Relaxed structures: Pm-3m ScF3(110) on C2/m Ga2O3(100)

3 cells of ScF3(110) on 4 of Ga2O3(100), with [1-10] along [001]; the film is strained by +1.8% and +0.5% in the plane and −1.4% along its normal. The learned potential PET-MAD placed the film on the substrate, for up to three pairs of terminations. DFT then relaxed up to 6 Å on each side of the interface, with the rest of the substrate held and the rest of the film rigid, and the same atoms of each slab alone.

The interface (63 F, 64 Ga, 96 O and 21 Sc atoms), relaxed in r2SCAN+rVV10:
244
Lattice="0 5.807 0 -12.1587 0 0 0 0 56" pbc="T T F"
O -10.641 1.219 6.588
O -7.601 1.219 6.588
O -4.562 1.219 6.588
O -1.522 1.219 6.588
O -10.639 4.522 6.606
O -7.599 4.522 6.606
O -4.56 4.522 6.606
O -1.52 4.522 6.606
Ga -9.121 5.777 6.865
Ga -6.081 5.777 6.865
Ga -3.042 5.777 6.865
Ga -0.002 5.777 6.865
Ga -10.639 2.866 7.466
Ga -7.6 2.866 7.466
Ga -4.56 2.866 7.466
Ga -1.52 2.866 7.466
O -9.12 2.854 8.528
O -6.08 2.854 8.528
O -3.04 2.854 8.528
O 0 2.854 8.528
O -9.119 5.8 8.756
O -6.079 5.8 8.756
O -3.04 5.8 8.756
O 0 5.8 8.756
Ga -10.639 5.769 9.77
Ga -7.599 5.769 9.77
Ga -4.559 5.769 9.77
Ga -1.52 5.769 9.77
Ga -9.121 2.958 10.476
Ga -6.081 2.958 10.476
Ga -3.042 2.958 10.476
Ga -0.002 2.958 10.476
O -10.641 4.153 10.611
O -7.601 4.153 10.611
O -4.561 4.153 10.611
O -1.522 4.153 10.611
O -10.64 1.573 10.681
O -7.6 1.573 10.681
O -4.561 1.573 10.681
O -1.521 1.573 10.681
O -9.119 2.749 12.5
O -6.079 2.749 12.5
O -3.04 2.749 12.5
O 0 2.749 12.5
O -9.119 0.141 12.588
O -6.079 0.141 12.588
O -3.04 0.141 12.588
O 0 0.141 12.588
Ga -10.639 1.353 12.668
Ga -7.599 1.353 12.668
Ga -4.559 1.353 12.668
Ga -1.52 1.353 12.668
Ga -9.119 4.341 13.475
Ga -6.079 4.341 13.475
Ga -3.04 4.341 13.475
Ga 0 4.341 13.475
O -10.639 4.299 14.514
O -7.599 4.299 14.514
O -4.559 4.299 14.514
O -1.52 4.299 14.514
O -10.639 1.485 14.598
O -7.599 1.485 14.598
O -4.559 1.485 14.598
O -1.52 1.485 14.598
Ga -9.119 1.442 15.637
Ga -6.079 1.442 15.637
Ga -3.04 1.442 15.637
Ga 0 1.442 15.637
Ga -10.639 4.431 16.445
Ga -7.599 4.431 16.445
Ga -4.559 4.431 16.445
Ga -1.52 4.431 16.445
O -9.119 5.643 16.524
O -6.079 5.643 16.524
O -3.04 5.643 16.524
O 0 5.643 16.524
O -9.119 3.035 16.612
O -6.079 3.035 16.612
O -3.04 3.035 16.612
O 0 3.035 16.612
O -10.639 4.206 18.441
O -7.599 4.206 18.441
O -4.559 4.206 18.441
O -1.52 4.206 18.441
O -10.639 1.599 18.529
O -7.599 1.599 18.529
O -4.559 1.599 18.529
O -1.52 1.599 18.529
Ga -9.119 2.811 18.609
Ga -6.079 2.811 18.609
Ga -3.04 2.811 18.609
Ga 0 2.811 18.609
Ga -10.639 5.799 19.417
Ga -7.599 5.799 19.417
Ga -4.559 5.799 19.417
Ga -1.52 5.799 19.417
O -9.119 2.943 20.539
O -6.079 2.943 20.539
O -3.04 2.943 20.539
O 0 2.943 20.539
O -9.119 5.756 20.456
O -6.079 5.756 20.456
O -3.04 5.756 20.456
O 0 5.756 20.456
Ga -10.639 2.9 21.578
Ga -7.599 2.9 21.578
Ga -4.559 2.9 21.578
Ga -1.52 2.9 21.578
Ga -9.119 0.081 22.386
Ga -6.079 0.081 22.386
Ga -3.04 0.081 22.386
Ga 0 0.081 22.386
O -10.639 1.293 22.466
O -7.599 1.293 22.466
O -4.559 1.293 22.466
O -1.52 1.293 22.466
O -10.639 4.492 22.554
O -7.599 4.492 22.554
O -4.559 4.492 22.554
O -1.52 4.492 22.554
O -9.128 5.659 24.371
O -6.093 5.677 24.375
O -3.019 5.679 24.378
O 0 5.661 24.38
O -12.154 3.055 24.495
O -9.135 3.057 24.47
O -6.093 3.077 24.455
O -3.017 3.077 24.463
Ga -7.611 4.272 24.546
Ga -4.558 4.27 24.536
Ga -10.641 4.269 24.558
Ga -1.509 4.279 24.559
Ga -9.115 1.444 25.329
Ga -6.09 1.469 25.334
Ga -3.028 1.469 25.339
Ga -0.019 1.44 25.356
O -4.559 1.487 26.329
O -10.639 1.319 26.36
O -7.613 1.424 26.372
O -1.522 1.404 26.41
O -4.551 4.459 26.431
O -10.637 4.378 26.508
O -7.646 4.412 26.474
O -1.474 4.414 26.506
Ga -6.083 4.485 27.453
Ga -3.039 4.481 27.482
Ga -12.135 4.283 27.563
Ga -9.127 4.301 27.552
Ga -10.629 1.359 28.241
Ga -7.516 1.577 28.306
Ga -4.584 1.628 28.254
Ga -1.632 1.586 28.347
O -6.086 2.874 28.33
O -6.048 0.259 28.385
O -12.111 2.619 28.386
O -9.175 2.64 28.381
O -3.06 2.863 28.359
O -3.109 0.234 28.469
O -9.091 0.013 28.674
O -12.098 5.788 28.707
F -1.408 1.523 30.244
F -7.668 1.571 30.224
F -4.59 1.583 30.2
F -10.537 0.003 30.923
Sc -4.417 5.579 30.943
Sc -8.475 5.672 30.869
Sc -0.439 5.666 30.868
F -2.422 5.099 30.961
F -6.446 5.209 30.979
F -8.619 3.98 32.017
F -0.247 3.986 32.02
F -4.46 3.884 32.061
F -8.58 1.004 32.478
F -0.324 1.035 32.453
F -4.337 0.872 32.556
Sc -8.496 2.688 33.604
F -6.467 2.678 33.575
Sc -4.43 2.653 33.619
F -2.399 2.727 33.589
Sc -0.372 2.694 33.608
F -10.514 2.716 33.66
F -8.49 1.238 35.019
F -4.437 1.238 35.019
F -0.384 1.238 35.019
F -8.49 4.141 35.019
F -4.437 4.141 35.019
F -0.384 4.141 35.019
F -10.516 5.593 36.425
Sc -8.49 5.593 36.425
F -6.463 5.593 36.425
Sc -4.437 5.593 36.425
F -2.41 5.593 36.425
Sc -0.384 5.593 36.425
F -8.49 1.238 37.831
F -4.437 1.238 37.831
F -0.384 1.238 37.831
F -8.49 4.141 37.831
F -4.437 4.141 37.831
F -0.384 4.141 37.831
F -10.516 2.69 39.237
Sc -8.49 2.69 39.237
F -6.463 2.69 39.237
Sc -4.437 2.69 39.237
F -2.41 2.69 39.237
Sc -0.384 2.69 39.237
F -8.49 1.238 40.644
F -4.437 1.238 40.644
F -0.384 1.238 40.644
F -8.49 4.141 40.644
F -4.437 4.141 40.644
F -0.384 4.141 40.644
F -10.516 5.593 42.05
Sc -8.49 5.593 42.05
F -6.463 5.593 42.05
Sc -4.437 5.593 42.05
F -2.41 5.593 42.05
Sc -0.384 5.593 42.05
F -8.49 1.238 43.456
F -4.437 1.238 43.456
F -0.384 1.238 43.456
F -8.49 4.141 43.456
F -4.437 4.141 43.456
F -0.384 4.141 43.456
F -10.514 2.692 44.805
Sc -8.488 2.69 44.846
F -6.461 2.692 44.805
Sc -4.435 2.69 44.846
F -2.408 2.692 44.805
Sc -0.382 2.69 44.846
F -8.489 1.365 46.342
F -4.436 1.365 46.342
F -0.383 1.365 46.342
F -8.49 4.021 46.337
F -4.437 4.021 46.337
F -0.384 4.021 46.337
F -10.513 5.604 47.399
F -6.46 5.604 47.399
F -2.407 5.604 47.399
Sc -8.488 5.592 47.558
Sc -4.435 5.592 47.558
Sc -0.382 5.592 47.558
F -8.492 5.567 49.383
F -4.439 5.567 49.383
F -0.386 5.567 49.383

The strained slab of Pm-3m ScF3(110) alone (63 F and 21 Sc atoms), relaxed in r2SCAN+rVV10:
84
Lattice="0 5.807 0 -12.1587 0 0 0 0 33.6" pbc="T T F"
F -8.495 5.585 6.653
F -4.441 5.582 6.653
F -0.389 5.579 6.653
Sc -8.494 5.6 8.468
Sc -4.441 5.6 8.468
Sc -0.388 5.6 8.468
F -10.521 5.604 8.667
F -6.468 5.604 8.668
F -2.415 5.605 8.667
F -8.494 1.376 9.691
F -4.442 1.376 9.691
F -0.389 1.377 9.69
F -8.495 4.028 9.702
F -4.441 4.028 9.702
F -0.389 4.029 9.703
F -10.521 2.694 11.237
Sc -8.494 2.695 11.192
F -6.468 2.694 11.237
Sc -4.442 2.695 11.192
F -2.415 2.694 11.237
Sc -0.389 2.695 11.192
F -8.495 1.243 12.583
F -4.442 1.243 12.583
F -0.39 1.243 12.583
F -8.495 4.147 12.583
F -4.442 4.147 12.583
F -0.39 4.147 12.583
F -10.522 5.598 13.989
Sc -8.495 5.598 13.989
F -6.469 5.598 13.989
Sc -4.442 5.598 13.989
F -2.416 5.598 13.989
Sc -0.39 5.598 13.989
F -8.495 1.243 15.395
F -4.442 1.243 15.395
F -0.39 1.243 15.395
F -8.495 4.147 15.395
F -4.442 4.147 15.395
F -0.39 4.147 15.395
F -10.522 2.695 16.801
Sc -8.495 2.695 16.801
F -6.469 2.695 16.801
Sc -4.442 2.695 16.801
F -2.416 2.695 16.801
Sc -0.39 2.695 16.801
F -8.495 1.243 18.207
F -4.442 1.243 18.207
F -0.39 1.243 18.207
F -8.495 4.147 18.207
F -4.442 4.147 18.207
F -0.39 4.147 18.207
F -10.522 5.598 19.613
Sc -8.495 5.598 19.613
F -6.469 5.598 19.613
Sc -4.442 5.598 19.613
F -2.416 5.598 19.613
Sc -0.39 5.598 19.613
F -8.495 1.243 21.019
F -4.442 1.243 21.019
F -0.39 1.243 21.019
F -8.495 4.147 21.019
F -4.442 4.147 21.019
F -0.39 4.147 21.019
F -10.52 2.697 22.369
Sc -8.494 2.695 22.409
F -6.467 2.697 22.369
Sc -4.441 2.695 22.409
F -2.414 2.697 22.369
Sc -0.388 2.695 22.409
F -8.495 1.37 23.906
F -4.442 1.37 23.906
F -0.389 1.37 23.906
F -8.496 4.026 23.901
F -4.443 4.026 23.901
F -0.39 4.026 23.901
F -10.519 5.609 24.963
F -6.466 5.609 24.963
F -2.413 5.609 24.963
Sc -8.493 5.597 25.121
Sc -4.441 5.597 25.121
Sc -0.388 5.597 25.121
F -8.498 5.572 26.946
F -4.445 5.572 26.946
F -0.392 5.572 26.946
